Relaxed surfaces of AsMo5Sr6O24 (P-1)

Miller indices refer to the conventional cell with roughly a = 12.1 Å, b = 15.3 Å, c = 7.1 Å, alpha = 89.9°, beta = 120.8°, gamma = 108.3°. A slab's termination, or an adsorbate's site, needn't be the most stable one. Unless it was free, the lattice is the bulk crystal's, which may come from another functional.

A (001) slab with H added as an adsorbate (4 As, 1 H, 20 Mo, 96 O and 24 Sr atoms, net moment 3 μB), relaxed in r2SCAN with the first 48 atoms held:
145
Lattice="12.0566 0 0 -4.8129 14.4775 0 0 0 26.4131" pbc="T T F"
O 10.52 0.048 6.498
O 2.755 2.271 6.513
O 5.637 2.653 6.538
O 10.024 4.618 6.533
O 0.809 5.079 6.545
O 0.387 9.424 6.548
O 2.829 14.258 6.485
O 5.195 7.017 6.564
O 8.042 7.43 6.56
O 3.241 9.855 6.563
O -1.48 12.337 6.612
O 7.825 11.548 6.685
Sr 0.577 1.19 7.504
Mo 4.187 2.435 7.503
Sr 7.846 3.62 7.486
Mo -0.616 4.852 7.536
Sr 2.997 6.046 7.526
Sr -1.842 8.499 7.485
Mo 1.806 9.652 7.547
As -2.842 12.155 7.526
Sr 0.638 13.292 7.535
Mo 4.253 14.452 7.482
Mo 6.619 7.227 7.561
Sr 5.431 10.851 7.558
O 8.961 1.566 8.306
O 4.369 0.909 8.416
O -2.868 10.67 8.411
O -3.225 13.547 8.383
O -0.425 3.32 8.46
O 4.067 3.938 8.488
O 6.79 5.689 8.483
O -0.816 6.39 8.453
O 1.967 8.128 8.49
O 6.443 8.762 8.481
O 1.62 11.18 8.473
O 4.356 12.942 8.457
O 11.289 0.277 9.462
O 1.92 2.126 9.453
O 9.152 4.562 9.454
O 1.65 5.122 9.468
O 4.315 6.942 9.49
O 8.885 7.566 9.474
O -0.551 9.402 9.487
O 4.074 9.937 9.489
O -0.721 12.36 9.531
O 1.93 14.203 9.515
O 6.561 2.587 9.573
O 6.662 11.764 9.552
Sr 10.171 2.414 10.412
Mo 1.768 3.619 10.413
Mo 9.023 6.058 10.415
Mo 4.2 8.443 10.446
Sr -1.818 14.46 10.429
As 6.529 1.09 10.455
Sr 5.413 4.823 10.479
Sr 0.581 7.265 10.466
Sr 7.797 9.683 10.489
Mo -0.623 10.875 10.489
Sr 3.001 12.076 10.49
Mo 6.587 13.283 10.451
O 5.112 1.084 11.342
O 7.953 1.375 11.354
O 0.31 3.509 11.411
O 3.228 3.741 11.402
O 7.573 5.948 11.422
O -1.574 6.157 11.407
O 2.742 8.345 11.445
O 5.684 8.519 11.401
O 5.13 13.216 11.448
O -2.109 10.795 11.453
O 0.853 10.945 11.46
O -4.009 13.345 11.458
O 11.119 1.151 12.448
O 2.04 1.315 12.441
O 6.312 3.573 12.524
O 9.264 3.731 12.475
O 1.526 5.935 12.507
O 4.442 6.126 12.505
O 8.764 8.381 12.501
O -0.38 8.58 12.504
O 3.939 10.794 12.544
O -0.874 13.183 12.519
O 2.056 13.384 12.497
O 6.791 10.944 12.642
Sr 4.227 2.394 13.316
Mo 0.553 1.241 13.405
Sr -0.637 4.844 13.442
Sr 6.596 7.279 13.44
Sr 8.991 0.011 13.47
Mo 7.802 3.639 13.472
Mo 2.986 6.022 13.504
Mo -1.836 8.484 13.503
Sr 1.829 9.676 13.483
As 5.282 10.984 13.513
Sr -3.014 12.127 13.538
Mo 0.598 13.303 13.497
O 5.34 0.354 14.393
O 7.908 2.161 14.45
O 0.498 2.703 14.419
O 3.114 4.512 14.445
O 7.658 5.118 14.45
O -1.702 6.977 14.444
O 5.628 9.542 14.369
O 5.24 12.379 14.436
O -4.135 14.253 14.376
O 2.874 7.524 14.459
O -1.951 9.981 14.461
O 0.738 11.811 14.468
O 10.038 3.976 15.444
O 0.76 5.736 15.432
O 5.207 6.323 15.426
O 7.981 8.157 15.408
O 10.369 0.922 15.457
O 5.401 3.179 15.545
O 0.394 8.806 15.479
O 3.239 10.481 15.487
O -1.601 13.085 15.505
O 2.84 13.59 15.467
O 7.746 11.258 15.572
O 2.998 1.541 15.655
H 3.867 1.924 15.889
Mo 10.185 2.447 16.384
Sr 1.69 3.66 16.438
Mo 5.32 4.792 16.373
Sr 8.987 6.067 16.391
Mo 0.572 7.26 16.377
Sr 4.208 8.414 16.431
Mo 7.837 9.667 16.392
Sr -0.608 10.938 16.426
Mo 3.074 12.052 16.373
Sr 6.677 13.33 16.391
Sr 6.616 1.144 16.452
As -1.761 14.398 16.56
O -3.233 14.336 17.314
O 4.465 0.197 17.395
O 8.761 2.249 17.381
O -0.449 2.663 17.384
O 3.896 4.685 17.383
O 6.752 4.988 17.351
O -0.849 7.01 17.367
O 1.997 7.459 17.377
O 6.395 9.428 17.362
O -2.793 9.768 17.398
O 1.66 11.824 17.376
O 4.483 12.297 17.376

A (001) slab with H added as an adsorbate (4 As, 1 H, 20 Mo, 96 O and 24 Sr atoms, net moment 3 μB), relaxed in r2SCAN with the first 48 atoms held:
145
Lattice="12.0566 0 0 -4.8129 14.4775 0 0 0 26.4131" pbc="T T F"
O 10.52 0.048 6.498
O 2.755 2.271 6.513
O 5.637 2.653 6.538
O 10.024 4.618 6.533
O 0.809 5.079 6.545
O 0.387 9.424 6.548
O 2.829 14.258 6.485
O 5.195 7.017 6.564
O 8.042 7.43 6.56
O 3.241 9.855 6.563
O -1.48 12.337 6.612
O 7.825 11.548 6.685
Sr 0.577 1.19 7.504
Mo 4.187 2.435 7.503
Sr 7.846 3.62 7.486
Mo -0.616 4.852 7.536
Sr 2.997 6.046 7.526
Sr -1.842 8.499 7.485
Mo 1.806 9.652 7.547
As -2.842 12.155 7.526
Sr 0.638 13.292 7.535
Mo 4.253 14.452 7.482
Mo 6.619 7.227 7.561
Sr 5.431 10.851 7.558
O 8.961 1.566 8.306
O 4.369 0.909 8.416
O -2.868 10.67 8.411
O -3.225 13.547 8.383
O -0.425 3.32 8.46
O 4.067 3.938 8.488
O 6.79 5.689 8.483
O -0.816 6.39 8.453
O 1.967 8.128 8.49
O 6.443 8.762 8.481
O 1.62 11.18 8.473
O 4.356 12.942 8.457
O 11.289 0.277 9.462
O 1.92 2.126 9.453
O 9.152 4.562 9.454
O 1.65 5.122 9.468
O 4.315 6.942 9.49
O 8.885 7.566 9.474
O -0.551 9.402 9.487
O 4.074 9.937 9.489
O -0.721 12.36 9.531
O 1.93 14.203 9.515
O 6.561 2.587 9.573
O 6.662 11.764 9.552
Sr 10.181 2.409 10.41
Mo 1.772 3.619 10.415
Mo 9.028 6.059 10.412
Mo 4.194 8.442 10.447
Sr -1.831 14.466 10.434
As 6.508 1.084 10.458
Sr 5.41 4.819 10.482
Sr 0.581 7.262 10.464
Sr 7.774 9.698 10.509
Mo -0.63 10.875 10.485
Sr 3.003 12.079 10.475
Mo 6.588 13.282 10.456
O 7.94 1.396 11.337
O 5.103 1.086 11.358
O 0.313 3.524 11.411
O 3.224 3.738 11.416
O 7.573 5.941 11.414
O -1.569 6.152 11.408
O 2.736 8.339 11.448
O 5.669 8.5 11.42
O -2.116 10.782 11.447
O 5.115 13.246 11.44
O -3.997 13.396 11.434
O 0.845 10.952 11.46
O 11.128 1.166 12.472
O 2.031 1.313 12.464
O 6.315 3.578 12.525
O 9.256 3.727 12.464
O 1.545 5.972 12.545
O 4.461 6.131 12.505
O 8.776 8.356 12.504
O -0.371 8.572 12.502
O 3.939 10.763 12.481
O 6.816 10.976 12.548
O -0.9 13.169 12.504
O 2.046 13.385 12.478
As 5.352 11.007 13.345
Mo 0.555 1.216 13.436
Sr 4.203 2.401 13.41
Sr -0.62 4.829 13.449
Sr 6.666 7.224 13.436
Mo 7.803 3.633 13.471
Mo 3.016 6.073 13.518
Mo -1.825 8.464 13.504
Sr 1.767 9.708 13.48
Sr -3.085 12.072 13.487
Mo 0.578 13.303 13.468
Sr 4.18 14.469 13.463
H 4.551 9.003 13.933
O 5.364 9.416 14.273
O 5.321 0.344 14.375
O 7.927 2.135 14.422
O 0.505 2.692 14.439
O 7.698 5.126 14.44
O -1.695 6.958 14.447
O 2.97 7.623 14.428
O 5.214 12.292 14.406
O -4.159 14.198 14.378
O 3.146 4.575 14.471
O -1.959 9.962 14.456
O 0.718 11.826 14.463
O 10.388 0.895 15.444
O 5.554 3.329 15.447
O 10.051 3.95 15.42
O 7.977 8.135 15.443
O 2.797 1.424 15.509
O 0.799 5.731 15.458
O 5.239 6.419 15.462
O 0.369 8.767 15.474
O 7.648 11.155 15.526
O -1.646 13.023 15.511
O 2.835 13.61 15.462
O 3.05 10.478 15.592
Sr 6.572 1.229 16.357
Mo 10.21 2.427 16.367
Sr 1.796 3.595 16.437
Mo 5.389 4.865 16.367
Sr 9.011 6.024 16.403
Mo 0.557 7.242 16.402
Mo 7.837 9.631 16.434
Sr -0.64 10.914 16.411
Mo 2.944 12.079 16.406
Sr 6.543 13.235 16.363
As -2.039 14.406 16.378
Sr 4.157 8.451 16.557
O 4.168 0.532 17.229
O 8.772 2.233 17.347
O -3.398 14.206 17.293
O -0.43 2.662 17.369
O 3.965 4.679 17.37
O 6.813 5.055 17.367
O -0.869 6.983 17.383
O 1.973 7.48 17.413
O 6.389 9.397 17.402
O -2.782 9.806 17.42
O 1.499 11.997 17.402
O 4.364 12.258 17.41

A (001) slab with H added as an adsorbate (4 As, 1 H, 20 Mo, 96 O and 24 Sr atoms, net moment 3 μB), relaxed in r2SCAN with the first 48 atoms held:
145
Lattice="12.0566 0 0 -4.8129 14.4775 0 0 0 26.4131" pbc="T T F"
O 10.52 0.048 6.498
O 2.755 2.271 6.513
O 5.637 2.653 6.538
O 10.024 4.618 6.533
O 0.809 5.079 6.545
O 0.387 9.424 6.548
O 2.829 14.258 6.485
O 5.195 7.017 6.564
O 8.042 7.43 6.56
O 3.241 9.855 6.563
O -1.48 12.337 6.612
O 7.825 11.548 6.685
Sr 0.577 1.19 7.504
Mo 4.187 2.435 7.503
Sr 7.846 3.62 7.486
Mo -0.616 4.852 7.536
Sr 2.997 6.046 7.526
Sr -1.842 8.499 7.485
Mo 1.806 9.652 7.547
As -2.842 12.155 7.526
Sr 0.638 13.292 7.535
Mo 4.253 14.452 7.482
Mo 6.619 7.227 7.561
Sr 5.431 10.851 7.558
O 8.961 1.566 8.306
O 4.369 0.909 8.416
O -2.868 10.67 8.411
O -3.225 13.547 8.383
O -0.425 3.32 8.46
O 4.067 3.938 8.488
O 6.79 5.689 8.483
O -0.816 6.39 8.453
O 1.967 8.128 8.49
O 6.443 8.762 8.481
O 1.62 11.18 8.473
O 4.356 12.942 8.457
O 11.289 0.277 9.462
O 1.92 2.126 9.453
O 9.152 4.562 9.454
O 1.65 5.122 9.468
O 4.315 6.942 9.49
O 8.885 7.566 9.474
O -0.551 9.402 9.487
O 4.074 9.937 9.489
O -0.721 12.36 9.531
O 1.93 14.203 9.515
O 6.561 2.587 9.573
O 6.662 11.764 9.552
Sr 10.184 2.415 10.411
Mo 1.767 3.619 10.416
Mo 9.019 6.059 10.414
Mo 4.207 8.442 10.445
Sr -1.827 14.474 10.428
As 6.516 1.085 10.46
Sr 5.402 4.818 10.49
Sr 0.58 7.263 10.465
Sr 7.794 9.705 10.508
Mo -0.608 10.875 10.487
Sr 3.001 12.084 10.456
Mo 6.586 13.281 10.457
O 7.95 1.391 11.334
O 5.114 1.079 11.363
O 0.302 3.52 11.403
O 3.219 3.735 11.418
O 7.563 5.951 11.414
O -1.577 6.161 11.408
O 5.691 8.521 11.396
O 5.106 13.215 11.439
O -3.989 13.397 11.417
O 2.754 8.363 11.456
O -2.088 10.785 11.455
O 0.876 10.942 11.453
O 11.136 1.142 12.455
O 2.022 1.314 12.453
O 6.308 3.576 12.524
O 9.245 3.742 12.457
O 1.519 5.943 12.503
O 4.438 6.152 12.495
O 8.776 8.364 12.498
O -0.363 8.584 12.505
O -0.861 13.176 12.487
O 2.081 13.358 12.489
O 4.055 10.714 12.592
O 6.889 11.019 12.56
Mo 0.553 1.223 13.436
Sr 4.188 2.376 13.423
Sr -0.641 4.839 13.443
Sr 6.597 7.275 13.427
Sr 9.011 0.007 13.458
Mo 7.795 3.654 13.468
Mo 2.982 6.039 13.494
Mo -1.826 8.48 13.495
Sr 1.821 9.678 13.505
As 5.493 11.007 13.472
Sr -3.041 12.114 13.473
Mo 0.603 13.296 13.472
O 5.442 9.501 14.341
O 5.35 0.334 14.387
O 7.943 2.157 14.423
O 0.445 2.71 14.412
O 3.126 4.533 14.433
O 7.688 5.154 14.424
O -1.707 6.98 14.446
O 5.263 12.364 14.419
O -4.172 14.204 14.381
O 2.855 7.535 14.457
O -1.976 9.975 14.455
O 0.725 11.812 14.451
O 5.575 3.327 15.434
O 10.037 3.975 15.439
O 5.215 6.401 15.441
O 7.94 8.165 15.429
O -1.614 13.065 15.448
O 10.374 0.913 15.451
O 2.823 1.442 15.463
O 0.769 5.713 15.451
O 0.371 8.78 15.459
O 7.651 11.198 15.504
O 2.84 13.628 15.464
O 3.047 10.53 15.617
Sr 6.614 1.253 16.341
As -2.004 14.464 16.298
Mo 10.201 2.445 16.371
Sr 1.79 3.563 16.378
Mo 5.387 4.859 16.357
Sr 9.005 6.055 16.388
Mo 0.568 7.243 16.377
Sr 4.167 8.476 16.421
Mo 7.826 9.67 16.412
Sr -0.631 10.925 16.38
Mo 2.949 12.121 16.442
Sr 6.583 13.294 16.383
O -3.303 14.226 17.299
O 4.265 0.271 17.358
O 8.768 2.244 17.361
O -0.433 2.656 17.369
O 3.965 4.635 17.353
O 6.808 5.07 17.358
O -0.856 7.008 17.369
O 1.987 7.478 17.378
O 6.377 9.456 17.379
O -2.796 9.833 17.402
O 1.497 12.047 17.431
O 4.375 12.32 17.435
H -0.712 14.351 18.221

A (001) slab (4 As, 20 Mo, 96 O and 24 Sr atoms, net moment 4 μB), relaxed in r2SCAN with the first 48 atoms held:
144
Lattice="12.0566 0 0 -4.8129 14.4775 0 0 0 26.4131" pbc="T T F"
O 10.52 0.048 6.498
O 2.755 2.271 6.513
O 5.637 2.653 6.538
O 10.024 4.618 6.533
O 0.809 5.079 6.545
O 0.387 9.424 6.548
O 2.829 14.258 6.485
O 5.195 7.017 6.564
O 8.042 7.43 6.56
O 3.241 9.855 6.563
O -1.48 12.337 6.612
O 7.825 11.548 6.685
Sr 0.577 1.19 7.504
Mo 4.187 2.435 7.503
Sr 7.846 3.62 7.486
Mo -0.616 4.852 7.536
Sr 2.997 6.046 7.526
Sr -1.842 8.499 7.485
Mo 1.806 9.652 7.547
As -2.842 12.155 7.526
Sr 0.638 13.292 7.535
Mo 4.253 14.452 7.482
Mo 6.619 7.227 7.561
Sr 5.431 10.851 7.558
O 8.961 1.566 8.306
O 4.369 0.909 8.416
O -2.868 10.67 8.411
O -3.225 13.547 8.383
O -0.425 3.32 8.46
O 4.067 3.938 8.488
O 6.79 5.689 8.483
O -0.816 6.39 8.453
O 1.967 8.128 8.49
O 6.443 8.762 8.481
O 1.62 11.18 8.473
O 4.356 12.942 8.457
O 11.289 0.277 9.462
O 1.92 2.126 9.453
O 9.152 4.562 9.454
O 1.65 5.122 9.468
O 4.315 6.942 9.49
O 8.885 7.566 9.474
O -0.551 9.402 9.487
O 4.074 9.937 9.489
O -0.721 12.36 9.531
O 1.93 14.203 9.515
O 6.561 2.587 9.573
O 6.662 11.764 9.552
Sr 10.182 2.416 10.41
Mo 1.77 3.619 10.416
Mo 9.021 6.06 10.414
Mo 4.205 8.442 10.445
Sr -1.827 14.47 10.429
As 6.515 1.085 10.458
Sr 5.405 4.823 10.487
Sr 0.579 7.264 10.467
Sr 7.794 9.703 10.507
Mo -0.612 10.875 10.487
Sr 3.001 12.083 10.455
Mo 6.586 13.281 10.457
O 7.949 1.392 11.333
O 5.113 1.076 11.362
O 0.308 3.512 11.409
O 3.224 3.735 11.414
O 7.565 5.951 11.414
O -1.575 6.157 11.408
O 5.69 8.519 11.395
O 5.106 13.218 11.439
O -3.994 13.405 11.425
O 2.752 8.36 11.455
O -2.093 10.785 11.454
O 0.872 10.944 11.454
O 11.13 1.152 12.459
O 2.038 1.312 12.459
O 6.31 3.58 12.518
O 9.249 3.737 12.46
O 1.518 5.939 12.503
O 4.435 6.147 12.498
O 8.777 8.363 12.499
O -0.365 8.584 12.505
O -0.874 13.168 12.489
O 2.082 13.355 12.477
O 4.05 10.709 12.578
O 6.887 11.021 12.551
Mo 0.556 1.223 13.427
Sr 4.206 2.395 13.406
Sr -0.636 4.834 13.446
Sr 6.595 7.275 13.427
Sr 8.998 0.017 13.458
Mo 7.795 3.656 13.469
Mo 2.979 6.038 13.497
Mo -1.826 8.478 13.498
Sr 1.817 9.681 13.504
As 5.485 11.015 13.453
Sr -3.043 12.105 13.485
Mo 0.601 13.295 13.458
O 5.438 9.51 14.334
O 5.336 0.336 14.362
O 7.926 2.16 14.425
O 0.495 2.697 14.426
O 3.116 4.533 14.439
O 7.686 5.156 14.423
O -1.705 6.975 14.446
O 5.26 12.373 14.4
O -4.147 14.216 14.385
O 2.846 7.535 14.457
O -1.975 9.971 14.46
O 0.712 11.822 14.454
O 10.381 0.917 15.441
O 5.558 3.337 15.432
O 10.033 3.969 15.424
O 5.211 6.41 15.43
O 7.936 8.16 15.427
O 2.81 1.43 15.501
O 0.76 5.708 15.459
O 0.369 8.779 15.456
O 7.639 11.189 15.503
O -1.644 13.03 15.523
O 2.829 13.634 15.453
O 3.036 10.531 15.606
Sr 6.569 1.246 16.355
Mo 10.194 2.445 16.367
Sr 1.786 3.598 16.428
Mo 5.382 4.871 16.353
Sr 9.003 6.051 16.389
Mo 0.561 7.245 16.377
Sr 4.157 8.48 16.421
Mo 7.817 9.661 16.414
Sr -0.633 10.911 16.409
Mo 2.933 12.124 16.428
Sr 6.549 13.281 16.38
As -2.027 14.42 16.382
O 4.177 0.548 17.224
O 6.806 5.082 17.349
O -3.386 14.231 17.3
O 8.759 2.243 17.351
O -0.444 2.674 17.366
O 3.959 4.668 17.353
O -0.863 7.016 17.37
O 1.979 7.477 17.378
O 6.365 9.445 17.376
O -2.808 9.821 17.405
O 1.481 12.052 17.414
O 4.357 12.318 17.424
